Relaxed structures: F-43m ZnTe(111)B on R-3m KErTe2(0001)

4 cells of ZnTe(111)B on 4 of KErTe2(0001), with [01-1] along [1-210]; the film is strained by +2.9% and +2.9% in the plane and −1.5% along its normal. The learned potential PET-MAD placed the film on the substrate, for up to three pairs of terminations. DFT then relaxed up to 6 Å on each side of the interface, with the rest of the substrate held and the rest of the film rigid, and the same atoms of each slab alone.

The interface (12 Er, 12 K, 52 Te and 28 Zn atoms), relaxed in r2SCAN+rVV10:
104
Lattice="-8.857 0 0 4.4285 -7.6704 0 0 0 60.48" pbc="T T F"
K -2.227 -3.847 6.79
K -4.441 -0.012 6.79
Te -4.461 -5.135 8.79
Te 0.036 -5.095 8.791
Te -6.676 -1.3 8.79
Te -2.178 -1.26 8.791
Er -2.231 -6.404 10.521
Er 2.228 -6.388 10.538
Er -4.446 -2.569 10.521
Er 0.013 -2.553 10.538
Te -2.214 -3.835 12.257
Te 2.214 -3.835 12.257
Te -4.428 0 12.257
Te 0 0 12.257
K -4.428 -5.114 14.611
K 0 -5.114 14.611
K -6.643 -1.278 14.611
K -2.214 -1.278 14.611
Te -2.214 -6.392 16.965
Te 2.214 -6.392 16.965
Te -4.428 -2.557 16.965
Te 0 -2.557 16.965
Er -2.214 -3.835 18.665
Er 2.214 -3.835 18.665
Er -4.428 0 18.665
Er 0 0 18.665
Te -4.428 -5.114 20.364
Te 0 -5.114 20.364
Te -6.643 -1.278 20.364
Te -2.214 -1.278 20.364
K -2.214 -6.392 22.718
K 2.214 -6.392 22.718
K -4.428 -2.557 22.718
K 0 -2.557 22.718
Te -2.214 -3.835 25.072
Te 2.214 -3.835 25.072
Te -4.428 0 25.072
Te 0 0 25.072
Er -4.438 -5.1 26.706
Er -0.013 -5.035 26.794
Er -6.647 -1.305 26.786
Er -2.185 -1.327 26.8
Te -4.441 -2.627 28.449
Te 0.055 -2.53 28.428
Te 2.243 -6.391 28.515
Te -2.352 -6.394 28.551
Zn -4.615 -5.861 30.15
K -1.986 -3.722 30.691
K -4.455 -0.094 30.701
Te -4.455 -5.303 32.678
Te -6.752 -1.444 32.714
Te -0.015 -5.22 32.891
Te -2.225 -1.361 32.913
Zn -2.173 -6.636 33.669
Zn 2.135 -6.514 33.718
Zn -4.528 -2.497 33.667
Zn -0.018 -2.669 33.767
Te -2.268 -6.535 36.312
Te 2.194 -6.522 36.345
Te -4.474 -2.723 36.3
Te -0.034 -2.697 36.381
Zn -2.253 -3.979 37.141
Zn 2.175 -3.979 37.141
Zn -4.468 -0.143 37.141
Zn -0.039 -0.143 37.141
Te -2.253 -3.977 39.782
Te 2.176 -3.977 39.782
Te -4.467 -0.142 39.782
Te -0.039 -0.142 39.782
Zn -4.468 -5.257 40.6
Zn -0.039 -5.257 40.6
Zn -6.682 -1.422 40.6
Zn -2.253 -1.422 40.6
Te -4.467 -5.255 43.241
Te -0.039 -5.255 43.241
Te -6.681 -1.42 43.241
Te -2.253 -1.42 43.241
Zn -2.253 -6.535 44.06
Zn 2.175 -6.535 44.06
Zn -4.468 -2.7 44.06
Zn -0.039 -2.7 44.06
Te -2.253 -6.534 46.701
Te 2.176 -6.534 46.701
Te -4.467 -2.699 46.701
Te -0.039 -2.699 46.701
Zn -2.253 -3.979 47.519
Zn 2.175 -3.979 47.519
Zn -4.468 -0.143 47.519
Zn -0.039 -0.143 47.519
Te -2.261 -3.981 50.153
Te 2.17 -3.976 50.169
Te -4.478 -0.14 50.152
Te -0.044 -0.14 50.152
Zn -2.262 -1.42 50.933
Zn -4.468 -5.259 51.01
Zn -0.052 -5.258 51.008
Zn -6.691 -1.411 51.006
Te -2.267 -1.43 53.615
Zn 2.166 -6.361 53.68
Te -4.324 -5.354 53.665
Te -0.204 -5.353 53.664
Zn -4.641 -2.801 53.683
Zn 0.107 -2.798 53.685
Te -6.695 -1.248 53.661

The strained slab of F-43m ZnTe(111)B alone (28 Te and 28 Zn atoms), relaxed in r2SCAN+rVV10:
56
Lattice="-8.857 0 0 4.4285 -7.6704 0 0 0 34.56" pbc="T T F"
Te -0.053 -5.246 6.717
Te -6.669 -1.427 6.843
Te -2.282 -1.418 6.844
Te -4.481 -5.224 6.851
Zn -0.051 -0.13 7.348
Zn -2.105 -6.421 7.814
Zn 1.995 -6.425 7.813
Zn -0.058 -2.88 7.812
Zn -4.489 -2.674 7.975
Te -2.248 -6.531 10.469
Te 2.165 -6.53 10.469
Te -0.04 -2.707 10.468
Te -4.468 -2.699 10.556
Zn -2.256 -3.978 11.301
Zn 2.173 -3.978 11.301
Zn -4.47 -0.143 11.301
Zn -0.042 -0.143 11.301
Te -2.256 -3.976 13.942
Te 2.173 -3.976 13.942
Te -4.47 -0.141 13.942
Te -0.041 -0.141 13.942
Zn -4.47 -5.256 14.761
Zn -0.042 -5.256 14.761
Zn -6.684 -1.421 14.761
Zn -2.256 -1.421 14.761
Te -4.47 -5.255 17.402
Te -0.041 -5.255 17.402
Te -6.684 -1.419 17.402
Te -2.256 -1.419 17.402
Zn -2.256 -6.535 18.22
Zn 2.173 -6.535 18.22
Zn -4.47 -2.699 18.22
Zn -0.042 -2.699 18.22
Te -2.256 -6.533 20.861
Te 2.173 -6.533 20.861
Te -4.47 -2.698 20.861
Te -0.041 -2.698 20.861
Zn -2.256 -3.978 21.679
Zn 2.173 -3.978 21.679
Zn -4.47 -0.143 21.679
Zn -0.042 -0.143 21.679
Te -2.263 -3.98 24.313
Te 2.167 -3.975 24.329
Te -4.481 -0.139 24.312
Te -0.047 -0.139 24.312
Zn -2.264 -1.419 25.093
Zn -4.471 -5.258 25.17
Zn -0.055 -5.257 25.169
Zn -6.694 -1.41 25.166
Zn 2.163 -6.36 27.84
Te -4.326 -5.353 27.825
Te -0.207 -5.352 27.824
Zn -4.644 -2.8 27.843
Zn 0.105 -2.797 27.845
Te -2.269 -1.429 27.775
Te -6.697 -1.248 27.821

The interface (12 Er, 12 K, 52 Te and 28 Zn atoms), relaxed in r2SCAN+rVV10:
104
Lattice="-8.857 0 0 4.4285 -7.6704 0 0 0 64.8" pbc="T T F"
K -2.227 -3.847 6.764
K -4.441 -0.012 6.764
Te -4.461 -5.135 8.765
Te 0.036 -5.095 8.766
Te -6.676 -1.3 8.765
Te -2.178 -1.26 8.766
Er -2.231 -6.404 10.495
Er 2.228 -6.388 10.512
Er -4.446 -2.569 10.495
Er 0.013 -2.553 10.512
Te -2.214 -3.835 12.232
Te 2.214 -3.835 12.232
Te -4.428 0 12.232
Te 0 0 12.232
K -4.428 -5.114 14.586
K 0 -5.114 14.586
K -6.643 -1.278 14.586
K -2.214 -1.278 14.586
Te -2.214 -6.392 16.94
Te 2.214 -6.392 16.94
Te -4.428 -2.557 16.94
Te 0 -2.557 16.94
Er -2.214 -3.835 18.639
Er 2.214 -3.835 18.639
Er -4.428 0 18.639
Er 0 0 18.639
Te -4.428 -5.114 20.338
Te 0 -5.114 20.338
Te -6.643 -1.278 20.338
Te -2.214 -1.278 20.338
K -2.214 -6.392 22.693
K 2.214 -6.392 22.693
K -4.428 -2.557 22.693
K 0 -2.557 22.693
Te -2.214 -3.835 25.047
Te 2.214 -3.835 25.047
Te -4.428 0 25.047
Te 0 0 25.047
Er -4.449 -5.119 26.758
Er 0.01 -5.102 26.78
Er -6.661 -1.282 26.755
Er -2.203 -1.268 26.779
Te -2.252 -6.398 28.442
Te -4.463 -2.567 28.441
Te 2.23 -6.373 28.464
Te 0.021 -2.535 28.452
K -0.021 -7.668 30.578
K -2.205 -3.814 30.595
Te -4.487 -5.133 33.228
Te 0.018 -5.143 33.282
Te -2.246 -1.225 33.287
Zn 2.225 -6.369 34.283
Zn -2.26 -5.695 34.425
Zn -3.827 -2.943 34.442
Zn -0.622 -2.9 34.412
Te -2.24 -6.399 36.938
Te 2.194 -6.389 36.92
Te -4.462 -2.551 36.941
Te -0.02 -2.553 36.926
Zn -0.001 -7.652 37.736
Zn 4.382 -7.656 37.738
Zn 2.188 -3.86 37.739
Zn -2.244 -3.833 37.759
Te -2.235 -3.839 40.388
Te 2.194 -3.839 40.388
Te -4.449 -0.004 40.388
Te -0.02 -0.004 40.388
Zn -4.449 -5.119 41.206
Zn -0.021 -5.119 41.206
Zn -6.663 -1.284 41.206
Zn -2.235 -1.284 41.206
Te -4.449 -5.117 43.847
Te -0.02 -5.117 43.847
Te -6.663 -1.282 43.847
Te -2.235 -1.282 43.847
Zn -2.235 -6.397 44.665
Zn 2.193 -6.397 44.665
Zn -4.449 -2.562 44.665
Zn -0.021 -2.562 44.665
Te -2.235 -6.396 47.306
Te 2.194 -6.396 47.306
Te -4.449 -2.561 47.306
Te -0.02 -2.561 47.306
Zn -2.235 -3.841 48.125
Zn 2.193 -3.841 48.125
Zn -4.449 -0.005 48.125
Zn -0.021 -0.005 48.125
Te -2.235 -3.839 50.766
Te 2.194 -3.839 50.766
Te -4.449 -0.004 50.766
Te -0.02 -0.004 50.766
Zn -4.449 -5.111 51.537
Zn -0.021 -5.117 51.518
Zn -6.659 -1.285 51.543
Zn -2.24 -1.285 51.554
Te -4.455 -5.004 54.227
Te -6.569 -1.341 54.236
Te -0.025 -5.121 54.266
Te -2.339 -1.344 54.256
Zn -2.325 -6.444 54.424
Zn 2.273 -6.441 54.432
Zn -0.021 -2.475 54.434
Zn -4.463 -2.565 55.612
Te -4.572 -2.623 58.016

The strained slab of F-43m ZnTe(111)B alone (28 Te and 28 Zn atoms), relaxed in r2SCAN+rVV10:
56
Lattice="-8.857 0 0 4.4285 -7.6704 0 0 0 38.4" pbc="T T F"
Te -4.491 -5.128 6.837
Te 0.025 -5.131 6.836
Te -2.236 -1.221 6.838
Zn 2.193 -6.382 7.88
Zn -2.234 -5.746 7.938
Zn -3.894 -2.869 7.94
Zn -0.574 -2.868 7.937
Te -2.23 -6.407 10.482
Te 2.198 -6.389 10.512
Te -4.459 -2.546 10.486
Te -0.001 -2.546 10.483
Zn 0.005 -7.654 11.298
Zn 4.388 -7.654 11.298
Zn 2.196 -3.858 11.298
Zn -2.232 -3.832 11.313
Te -2.223 -3.842 13.946
Te 2.205 -3.842 13.946
Te -4.438 -0.007 13.946
Te -0.009 -0.007 13.946
Zn -4.438 -5.122 14.764
Zn -0.01 -5.122 14.764
Zn -6.652 -1.287 14.764
Zn -2.224 -1.287 14.764
Te -4.438 -5.121 17.405
Te -0.009 -5.121 17.405
Te -6.652 -1.286 17.405
Te -2.224 -1.286 17.405
Zn -2.224 -6.401 18.223
Zn 2.205 -6.401 18.223
Zn -4.438 -2.566 18.223
Zn -0.01 -2.566 18.223
Te -2.223 -6.399 20.864
Te 2.205 -6.399 20.864
Te -4.438 -2.564 20.864
Te -0.009 -2.564 20.864
Zn -2.224 -3.844 21.683
Zn 2.205 -3.844 21.683
Zn -4.438 -0.009 21.683
Zn -0.01 -0.009 21.683
Te -2.223 -3.842 24.324
Te 2.205 -3.842 24.324
Te -4.438 -0.007 24.324
Te -0.009 -0.007 24.324
Zn -4.438 -5.115 25.095
Zn -0.01 -5.12 25.076
Zn -6.647 -1.288 25.101
Zn -2.229 -1.289 25.112
Te -0.014 -5.124 27.823
Te -4.443 -5.008 27.785
Te -6.558 -1.345 27.794
Te -2.328 -1.347 27.814
Zn -2.314 -6.447 27.982
Zn 2.284 -6.445 27.99
Zn -0.01 -2.479 27.992
Zn -4.452 -2.568 29.17
Te -4.561 -2.627 31.574
